Relaxed structures from a DFT study of these cases:
- MoOF4 adsorbed on a full inhibitor layer of acetic acid (bound by AcOH + OH* → C2H3O2* + H2O; 3.4 per nm²) on amorphous SiO2 with 4.1 OH per nm²
- the reaction [C2H3O2]* + MoOF4 → F* + [C2H3O2]MoOF3 at a full inhibitor layer of acetic acid (bound by AcOH + OH* → C2H3O2* + H2O; 3.4 per nm²) on amorphous SiO2 with 4.1 OH per nm²
- the reaction MoOF4 → MoOF3* + F* at a full inhibitor layer of acetic acid (bound by AcOH + OH* → C2H3O2* + H2O; 3.4 per nm²) on amorphous SiO2 with 4.1 OH per nm²
- the reaction O-H* + MoOF4 → O-MoOF3* + HF at a full inhibitor layer of acetic acid (bound by AcOH + OH* → C2H3O2* + H2O; 3.4 per nm²) on amorphous SiO2 with 4.1 OH per nm²
- MoOF4 adsorbed on a full inhibitor layer of acetic acid (bound by AcOH + OH* → C2H3O2* + H2O; 3.4 per nm²), less one molecule per cell, on amorphous SiO2 with 4.1 OH per nm²
- the reaction [C2H3O2]* + MoOF4 → F* + [C2H3O2]MoOF3 at a full inhibitor layer of acetic acid (bound by AcOH + OH* → C2H3O2* + H2O; 3.4 per nm²), less one molecule per cell, on amorphous SiO2 with 4.1 OH per nm²
- the reaction O-H* + MoOF4 → O-MoOF3* + HF at a full inhibitor layer of acetic acid (bound by AcOH + OH* → C2H3O2* + H2O; 3.4 per nm²), less one molecule per cell, on amorphous SiO2 with 4.1 OH per nm²
- the reaction MoOF4 → MoOF3* + F* at a full inhibitor layer of acetic acid (bound by AcOH + OH* → C2H3O2* + H2O; 3.4 per nm²), less one molecule per cell, on amorphous SiO2 with 4.1 OH per nm²

They can include metastable forms and reference structures, such as a clean host or a free molecule. Learned potentials proposed many of the starting structures, and made any amorphous part.

A slab (C8F4H20MoO65Si29), relaxed in r2SCAN+rVV10 with the first 34 atoms held:
127
Lattice="12.0481 0 0 -0.1842 12.0409 0 0 0 27.5" pbc="T T F"
H 6.495 8.504 6
H 1.397 2.37 6.221
H 5.891 4.253 6.189
H 11.44 11.547 6.235
O 0.269 11.591 6.618
O 0.771 2.226 6.933
O 8.161 3.645 7.092
H 10.633 4.226 7.212
Si 6.606 3.958 7.436
Si 6.571 8.685 7.449
Si 0.771 0.764 7.654
O 7.192 10.182 7.743
H 2.94 4.14 7.884
Si 9.444 3.98 8.027
O 5.941 2.668 8.148
O 7.549 7.546 8.092
O 5.076 8.57 8.086
O 2.237 0.405 8.21
O 6.488 5.182 8.481
O 9.145 0.083 8.704
O 11.695 0.874 8.784
O 9.067 5.368 8.81
O 3.884 10.753 8.875
O 9.703 2.679 8.951
Si 7.654 6.183 8.968
Si 7.948 10.878 9
Si 3.326 0.06 9.347
Si 10.2 1.178 9.301
Si 4.285 9.267 9.312
O 8.806 9.659 9.647
O 2.968 8.441 9.835
O 6.863 11.426 10.101
O 5.329 9.28 10.562
O 2.308 11.819 10.685
Si 2.944 4.299 9.345
Si 5.325 2.54 9.64
O 2.837 5.88 9.592
O 4.457 1.176 9.66
O 4.335 3.765 9.972
O 1.746 3.53 10.129
O 7.311 6.461 10.514
O 6.544 2.684 10.694
Si 2.828 7.064 10.662
O 10.366 1.125 10.907
Si 9.226 9.469 11.218
O 1.461 6.98 11.538
O 10.722 9.973 11.53
O 11.683 3.354 11.617
O 4.165 7.042 11.595
Si 1.258 3.355 11.669
O 9.02 7.953 11.748
Si 7.136 11.497 11.705
O 9.011 3.186 11.823
Si 10.433 2.379 11.945
Si 7.541 2.477 11.937
Si 5.022 8.398 11.921
O 7.914 0.912 11.994
Si 7.694 7.043 11.961
Si 2.043 0.302 12.145
O 8.226 10.388 12.079
O 1.844 1.926 12.221
O 6.447 7.927 12.533
O 0.477 11.615 12.538
O 1.744 4.645 12.57
O 5.941 11.281 12.769
Si 1.227 6.172 12.94
O 4.052 9.283 12.853
Si 11.386 10.538 12.901
O 8.009 5.809 12.963
O 3.005 11.812 13.161
O 6.822 2.858 13.338
O 10.742 1.797 13.413
O 11.75 6.008 13.496
O -0.046 9.222 13.634
O 10.288 11.277 13.845
Si 3.49 10.423 13.854
O 1.798 7.256 14.045
Si 5.971 11.46 14.407
Si 10.142 0.712 14.456
Si 8.319 5.366 14.473
O 8.589 1.121 14.642
Si 1.158 8.667 14.559
Si 7.284 2.084 14.727
O 8.604 3.763 14.702
O 2.274 9.797 14.673
O 6.094 0.96 14.788
O 4.629 10.756 14.938
Si 11.245 5.578 14.97
O 9.693 6.001 15.008
O 7.249 10.575 14.967
H 0.926 1.667 15.055
O 11.569 3.954 15.221
O 1.631 4.669 15.281
O 7.023 5.935 15.318
C 0.857 3.747 15.43
H 9.088 3.549 15.558
C 1.26 2.375 15.812
O 10.817 0.721 15.92
H 2.341 2.343 15.914
F 0.599 8.575 16.026
H 9.674 9.915 15.987
H 8.469 8.652 16.14
C 7.708 10.646 16.248
O 7.004 2.661 16.295
O 11.808 6.275 16.329
H 10.429 1.366 16.529
C 8.764 9.631 16.521
H 0.775 2.085 16.743
C 6.949 5.955 16.678
H 5.609 7.598 16.739
H 4.834 6.03 16.764
O 9.127 2.807 17.004
O 7.292 11.463 17.032
C 5.687 6.59 17.15
C 7.927 2.7 17.253
O 7.827 5.499 17.367
H 8.975 9.582 17.583
F 0.096 4.453 18.098
F 10.466 7.628 18.105
Mo 11.722 6.271 18.18
H 5.664 6.621 18.235
C 7.38 2.568 18.625
H 6.451 3.126 18.716
O 1.076 7.005 18.67
H 7.15 1.51 18.777
H 8.112 2.899 19.355
F 10.853 5.78 19.739

A slab (C8F4H20MoO65Si29), relaxed in r2SCAN+rVV10 with the first 34 atoms held:
127
Lattice="12.0481 0 0 -0.1842 12.0409 0 0 0 27.5" pbc="T T F"
H 6.495 8.504 6
H 1.397 2.37 6.221
H 5.891 4.253 6.189
H 11.44 11.547 6.235
O 0.269 11.591 6.618
O 0.771 2.226 6.933
O 8.161 3.645 7.092
H 10.633 4.226 7.212
Si 6.606 3.958 7.436
Si 6.571 8.685 7.449
Si 0.771 0.764 7.654
O 7.192 10.182 7.743
H 2.94 4.14 7.884
Si 9.444 3.98 8.027
O 5.941 2.668 8.148
O 7.549 7.546 8.092
O 5.076 8.57 8.086
O 2.237 0.405 8.21
O 6.488 5.182 8.481
O 9.145 0.083 8.704
O 11.695 0.874 8.784
O 9.067 5.368 8.81
O 3.884 10.753 8.875
O 9.703 2.679 8.951
Si 7.654 6.183 8.968
Si 7.948 10.878 9
Si 3.326 0.06 9.347
Si 10.2 1.178 9.301
Si 4.285 9.267 9.312
O 8.806 9.659 9.647
O 2.968 8.441 9.835
O 6.863 11.426 10.101
O 5.329 9.28 10.562
O 2.308 11.819 10.685
Si 2.933 4.296 9.346
Si 5.322 2.545 9.643
O 2.802 5.875 9.595
O 4.455 1.18 9.66
O 4.332 3.772 9.968
O 1.745 3.51 10.13
O 7.325 6.463 10.518
O 6.526 2.689 10.717
Si 2.827 7.063 10.664
O 10.36 1.125 10.91
Si 9.245 9.478 11.209
O 10.741 9.995 11.498
O 11.684 3.344 11.628
O 1.478 6.993 11.569
O 4.187 7.02 11.568
Si 1.26 3.347 11.675
O 9.042 7.965 11.739
Si 7.138 11.481 11.704
O 9.001 3.177 11.815
Si 5.026 8.383 11.909
O 7.89 0.903 12.004
Si 10.426 2.378 11.952
Si 7.536 2.472 11.95
Si 7.714 7.058 11.96
O 8.25 10.396 12.075
Si 2.06 0.3 12.153
O 1.854 1.922 12.233
O 6.456 7.935 12.527
O 1.751 4.645 12.559
O 0.502 11.606 12.56
O 4.023 9.25 12.825
O 5.954 11.218 12.772
Si 11.394 10.535 12.884
O 8.055 5.853 12.979
Si 1.223 6.161 12.957
O 3.041 11.807 13.151
O 10.726 1.794 13.422
O 6.835 2.828 13.373
O 11.744 5.975 13.502
O -0.067 9.196 13.599
Si 3.485 10.396 13.83
O 10.29 11.266 13.827
O 1.769 7.247 14.082
Si 10.133 0.691 14.45
Si 5.974 11.364 14.41
Si 8.383 5.431 14.494
Si 1.132 8.675 14.549
O 8.572 1.082 14.637
O 8.746 3.853 14.641
O 2.243 9.81 14.633
Si 7.232 1.981 14.721
O 6.06 0.865 14.8
O 4.632 10.657 14.927
Si 11.249 5.629 15.003
O 7.264 10.509 14.98
O 9.72 6.139 15.061
O 1.625 4.616 15.247
O 11.528 4.008 15.334
O 7.053 5.945 15.326
H 0.923 1.658 15.368
H 9.185 3.595 15.484
C 0.812 3.764 15.534
O 10.798 0.688 15.917
F 0.563 8.664 16.017
H 9.697 9.908 16.007
C 1.159 2.437 16.093
O 7.013 2.695 16.21
H 8.517 8.627 16.203
H 2.221 2.425 16.32
O 11.898 6.342 16.315
C 7.717 10.607 16.264
H 10.398 1.322 16.529
C 8.796 9.621 16.556
H 4.826 5.94 16.704
C 6.946 5.917 16.681
H 5.565 7.525 16.786
H 0.569 2.231 16.983
O 9.106 2.712 17.017
O 7.276 11.425 17.032
C 5.654 6.497 17.146
C 7.902 2.676 17.218
O 7.822 5.465 17.376
H 9.014 9.607 17.618
F 10.767 7.826 18.139
F 0.308 4.619 18.152
Mo -0.04 6.454 18.162
H 5.597 6.472 18.23
O 1.428 7.163 18.458
C 7.273 2.58 18.557
H 6.39 3.215 18.606
H 6.95 1.543 18.684
H 7.99 2.844 19.329
F 11.304 6.085 19.835

A slab (C8H20O64Si29), relaxed in r2SCAN+rVV10 with the first 34 atoms held:
121
Lattice="12.0481 0 0 -0.1842 12.0409 0 0 0 27.5" pbc="T T F"
H 6.495 8.504 6
H 1.397 2.37 6.221
H 5.891 4.253 6.189
H 11.44 11.547 6.235
O 0.269 11.591 6.618
O 0.771 2.226 6.933
O 8.161 3.645 7.092
H 10.633 4.226 7.212
Si 6.606 3.958 7.436
Si 6.571 8.685 7.449
Si 0.771 0.764 7.654
O 7.192 10.182 7.743
H 2.94 4.14 7.884
Si 9.444 3.98 8.027
O 5.941 2.668 8.148
O 7.549 7.546 8.092
O 5.076 8.57 8.086
O 2.237 0.405 8.21
O 6.488 5.182 8.481
O 9.145 0.083 8.704
O 11.695 0.874 8.784
O 9.067 5.368 8.81
O 3.884 10.753 8.875
O 9.703 2.679 8.951
Si 7.654 6.183 8.968
Si 7.948 10.878 9
Si 3.326 0.06 9.347
Si 10.2 1.178 9.301
Si 4.285 9.267 9.312
O 8.806 9.659 9.647
O 2.968 8.441 9.835
O 6.863 11.426 10.101
O 5.329 9.28 10.562
O 2.308 11.819 10.685
Si 3 4.297 9.327
O 3.005 5.892 9.469
O 4.471 1.164 9.663
Si 5.351 2.522 9.655
O 4.368 3.747 9.988
O 1.79 3.575 10.128
O 7.314 6.46 10.522
Si 2.844 7.023 10.581
O 6.537 2.66 10.76
O 10.339 1.102 10.905
Si 9.201 9.484 11.218
O 1.411 6.779 11.297
O 10.685 10.012 11.494
O 11.741 3.28 11.57
O 4.133 7.039 11.585
Si 1.313 3.312 11.658
O 9.007 7.973 11.743
Si 7.106 11.49 11.712
O 9.047 3.181 11.758
Si 10.459 2.368 11.924
Si 4.971 8.406 11.92
Si 7.599 2.472 11.96
Si 7.669 7.085 11.962
Si 2.005 0.29 12.133
O 7.899 0.891 12.052
O 8.194 10.383 12.094
O 1.969 1.921 12.209
O 0.322 11.814 12.351
O 6.407 7.961 12.522
O 1.762 4.568 12.605
Si 1.227 6.102 12.775
Si 11.418 10.609 12.804
O 5.881 11.269 12.752
O 3.999 9.256 12.889
O 7.972 5.936 13.046
O 2.749 11.617 13.255
O 10.733 1.819 13.409
O 7.046 2.865 13.442
O 11.761 6.065 13.382
O 0.222 9.356 13.362
O 1.966 7.232 13.695
O 10.377 11.256 13.884
Si 3.354 10.285 13.966
H 5.614 4.78 14.082
H 5.18 6.469 14.26
Si 1.151 8.48 14.359
Si 5.89 11.382 14.392
Si 10.247 0.707 14.473
Si 8.557 5.699 14.529
O 9.203 4.22 14.569
O 8.678 1.039 14.734
Si 7.334 1.926 14.746
O 6.109 0.887 14.814
C 5.221 5.514 14.788
Si 11.305 6.488 14.893
O 9.723 6.786 14.881
O 2.267 9.513 14.895
O 7.152 10.481 14.948
O 4.529 10.752 14.957
H 4.222 5.236 15.115
H 9.51 3.88 15.428
O 0.103 7.786 15.4
O 1.627 4.996 15.475
O 7.438 5.935 15.692
H 9.455 9.591 15.726
O 11.026 0.826 15.884
O 11.514 5.254 15.989
C 6.123 5.651 15.97
O 7.212 2.814 16.128
C 0.679 4.667 16.146
C 7.64 10.573 16.223
H 8.227 8.544 16.406
H 10.608 1.439 16.503
C 8.676 9.536 16.488
H 0.615 2.63 16.649
O 9.28 2.913 16.991
O 7.252 11.408 16.998
O 5.784 5.574 17.116
C 8.073 2.904 17.159
C 0.693 3.587 17.173
H 9.097 9.676 17.479
H 1.649 3.6 17.692
H 11.908 3.674 17.866
H 6.75 3.922 18.43
C 7.389 3.036 18.468
H 6.741 2.171 18.617
H 8.118 3.117 19.269

A slab (C8F4H20MoO65Si29), relaxed in r2SCAN+rVV10 with the first 34 atoms held:
127
Lattice="12.0481 0 0 -0.1842 12.0409 0 0 0 27.5" pbc="T T F"
H 6.495 8.504 6
H 1.397 2.37 6.221
H 5.891 4.253 6.189
H 11.44 11.547 6.235
O 0.269 11.591 6.618
O 0.771 2.226 6.933
O 8.161 3.645 7.092
H 10.633 4.226 7.212
Si 6.606 3.958 7.436
Si 6.571 8.685 7.449
Si 0.771 0.764 7.654
O 7.192 10.182 7.743
H 2.94 4.14 7.884
Si 9.444 3.98 8.027
O 5.941 2.668 8.148
O 7.549 7.546 8.092
O 5.076 8.57 8.086
O 2.237 0.405 8.21
O 6.488 5.182 8.481
O 9.145 0.083 8.704
O 11.695 0.874 8.784
O 9.067 5.368 8.81
O 3.884 10.753 8.875
O 9.703 2.679 8.951
Si 7.654 6.183 8.968
Si 7.948 10.878 9
Si 3.326 0.06 9.347
Si 10.2 1.178 9.301
Si 4.285 9.267 9.312
O 8.806 9.659 9.647
O 2.968 8.441 9.835
O 6.863 11.426 10.101
O 5.329 9.28 10.562
O 2.308 11.819 10.685
Si 3.003 4.306 9.326
O 3.01 5.899 9.472
O 4.47 1.165 9.664
Si 5.349 2.523 9.654
O 4.366 3.746 9.988
O 1.788 3.592 10.13
O 7.313 6.464 10.517
Si 2.852 7.027 10.59
O 6.536 2.659 10.758
O 10.334 1.102 10.906
Si 9.21 9.489 11.216
O 1.417 6.772 11.309
O 10.691 10.025 11.496
O 11.735 3.284 11.556
O 4.137 7.044 11.593
Si 1.305 3.32 11.654
O 9.018 7.977 11.735
Si 7.11 11.487 11.711
O 9.042 3.184 11.762
Si 10.456 2.372 11.919
Si 7.67 7.1 11.949
Si 4.973 8.409 11.932
Si 7.593 2.476 11.961
Si 2.009 0.294 12.133
O 7.889 0.894 12.063
O 8.21 10.394 12.093
O 1.968 1.929 12.205
O 0.325 11.823 12.357
O 6.425 7.984 12.506
O 1.744 4.563 12.627
Si 1.224 6.107 12.79
Si 11.418 10.62 12.811
O 5.89 11.246 12.751
O 3.976 9.288 12.853
O 7.994 5.934 13.014
O 2.755 11.642 13.268
O 10.739 1.834 13.406
O 7.04 2.874 13.441
O 11.754 6.072 13.399
O 0.221 9.364 13.364
O 1.958 7.237 13.71
O 10.385 11.275 13.896
Si 3.359 10.291 13.961
H 4.359 2.705 14.075
Si 1.153 8.495 14.366
Si 5.905 11.357 14.389
Si 10.259 0.729 14.478
Si 8.57 5.714 14.489
O 9.173 4.233 14.627
Si 7.334 1.932 14.737
H 2.745 3.085 14.673
O 6.13 0.869 14.789
O 8.696 1.072 14.76
O 4.772 5.105 14.922
Si 11.297 6.521 14.902
O 9.709 6.81 14.872
F 4.991 7.482 14.944
O 2.266 9.532 14.894
C 3.78 2.909 14.973
O 7.178 10.479 14.953
O 4.534 10.754 14.954
O 0.095 7.814 15.408
H 9.413 3.896 15.514
O 1.56 5.024 15.474
F 7.384 5.961 15.525
C 4.253 4.148 15.616
H 3.826 2.072 15.665
H 8.962 8.986 15.712
O 11.05 0.866 15.884
O 11.473 5.309 16.035
O 7.166 2.81 16.123
C 0.63 4.725 16.19
C 7.635 10.595 16.234
H 10.631 1.474 16.507
Mo 4.979 6.445 16.497
C 8.752 9.655 16.539
H 0.653 2.711 16.785
O 4.17 4.392 16.846
H 9.642 10.242 16.775
O 9.202 2.978 17.038
O 7.178 11.404 17.002
O 3.512 6.897 17.111
F 6.002 7.898 17.082
C 8 2.834 17.181
C 0.683 3.694 17.264
H 8.484 9.083 17.428
H 1.636 3.776 17.784
F 6.064 5.617 17.776
H 11.891 3.777 17.949
H 6.931 1.644 18.52
C 7.3 2.673 18.477
H 6.438 3.338 18.509
H 7.978 2.863 19.303

A slab (C6FH17O62Si29), relaxed in r2SCAN+rVV10 with the first 34 atoms held:
115
Lattice="12.0481 0 0 -0.1842 12.0409 0 0 0 27.5" pbc="T T F"
H 6.495 8.504 6
H 1.397 2.37 6.221
H 5.891 4.253 6.189
H 11.44 11.547 6.235
O 0.269 11.591 6.618
O 0.771 2.226 6.933
O 8.161 3.645 7.092
H 10.633 4.226 7.212
Si 6.606 3.958 7.436
Si 6.571 8.685 7.449
Si 0.771 0.764 7.654
O 7.192 10.182 7.743
H 2.94 4.14 7.884
Si 9.444 3.98 8.027
O 5.941 2.668 8.148
O 7.549 7.546 8.092
O 5.076 8.57 8.086
O 2.237 0.405 8.21
O 6.488 5.182 8.481
O 9.145 0.083 8.704
O 11.695 0.874 8.784
O 9.067 5.368 8.81
O 3.884 10.753 8.875
O 9.703 2.679 8.951
Si 7.654 6.183 8.968
Si 7.948 10.878 9
Si 3.326 0.06 9.347
Si 10.2 1.178 9.301
Si 4.285 9.267 9.312
O 8.806 9.659 9.647
O 2.968 8.441 9.835
O 6.863 11.426 10.101
O 5.329 9.28 10.562
O 2.308 11.819 10.685
Si 3 4.299 9.326
O 3 5.893 9.469
O 4.471 1.164 9.663
Si 5.349 2.524 9.654
O 4.368 3.749 9.985
O 1.79 3.576 10.128
O 7.319 6.459 10.522
Si 2.845 7.024 10.581
O 6.539 2.664 10.754
O 10.339 1.102 10.906
Si 9.202 9.488 11.218
O 1.41 6.78 11.299
O 10.687 10.016 11.495
O 11.741 3.283 11.564
O 4.133 7.039 11.583
O 9.048 3.187 11.75
Si 1.313 3.314 11.657
O 9.009 7.979 11.744
Si 7.107 11.496 11.71
Si 10.459 2.373 11.918
Si 4.975 8.4 11.923
Si 7.598 2.483 11.956
Si 7.673 7.086 11.962
Si 2.007 0.291 12.133
O 7.894 0.9 12.054
O 8.197 10.392 12.094
O 1.967 1.921 12.207
O 0.327 11.812 12.359
O 6.412 7.957 12.522
O 1.758 4.569 12.608
Si 1.231 6.104 12.777
Si 11.415 10.611 12.808
O 5.881 11.275 12.751
O 4.002 9.26 12.885
O 8.003 5.936 13.039
O 2.756 11.621 13.255
O 10.734 1.826 13.405
O 7.051 2.886 13.436
O 11.767 6.062 13.397
O 0.21 9.356 13.375
O 1.964 7.237 13.696
O 10.37 11.264 13.882
Si 3.36 10.286 13.962
Si 1.153 8.484 14.363
Si 5.887 11.398 14.387
Si 10.242 0.716 14.465
Si 8.591 5.68 14.509
O 9.235 4.204 14.568
O 8.675 1.055 14.735
Si 7.33 1.945 14.732
O 6.105 0.904 14.803
Si 11.321 6.488 14.909
O 9.734 6.777 14.9
O 2.268 9.522 14.892
O 7.17 10.521 14.945
O 4.534 10.757 14.956
H 9.53 3.87 15.434
O 0.113 7.789 15.414
O 1.635 4.993 15.506
F 7.437 5.857 15.572
H 9.014 9.055 15.628
O 11.018 0.829 15.881
O 11.519 5.255 16.009
O 7.218 2.809 16.133
C 0.681 4.657 16.162
C 7.671 10.64 16.204
H 10.612 1.462 16.488
C 8.835 9.737 16.452
H 0.632 2.608 16.625
H 9.721 10.357 16.61
O 9.28 2.917 17.008
O 7.212 11.413 17.008
C 8.071 2.858 17.16
C 0.677 3.556 17.169
H 8.658 9.184 17.375
H 1.616 3.571 17.718
H 11.871 3.618 17.838
C 7.387 2.84 18.48
H 6.563 3.553 18.478
H 6.953 1.844 18.61
H 8.089 3.049 19.28
